Relaxed surfaces of Al2InP3 (Cmc21)

Miller indices refer to the conventional cell with roughly a = 11.9 Å, b = 6.9 Å, c = 6.5 Å. A slab's termination, or an adsorbate's site, needn't be the most stable one. Unless it was free, the lattice is the bulk crystal's, which may come from another functional.

A (110) slab (12 Al, 6 In and 18 P atoms), relaxed in r2SCAN with the first 16 atoms held:
36
Lattice="6.5032 0 0 0 6.8547 0 0 0 30.1737" pbc="T T F"
Al 3.247 2.891 11.13
P 5.627 2.991 11.13
P 2.375 3.861 13.107
Al 6.498 3.96 13.107
In 3.253 6.262 13.142
P 5.806 6.216 13.222
P 5.627 2.785 14.969
Al 6.498 0.588 15.118
Al 3.247 2.835 15.056
P 2.375 0.638 15.204
In 0.002 4.016 17.031
P 2.554 4.062 16.952
Al 3.247 6.317 17.067
P 5.627 6.417 17.067
P 2.375 0.432 19.044
Al 6.498 0.532 19.044
P 2.413 0.321 7.019
P 5.892 2.898 7.092
Al 0.265 0.843 7.643
In 3.496 2.482 7.603
P 5.621 6.195 9.02
Al 3.215 6.272 9.043
Al 6.482 3.968 9.109
P 2.373 4.06 9.253
P 2.56 0.621 10.999
In 6.502 0.583 11.109
In 3.251 2.84 19.065
P 5.811 2.802 19.175
P 5.625 6.218 20.921
Al 6.467 4.006 21.131
Al 3.23 6.31 21.065
P 2.37 4.083 21.153
Al 3.517 2.58 22.531
In 0.245 0.941 22.571
P 2.64 0.526 23.081
P 5.665 3.102 23.155
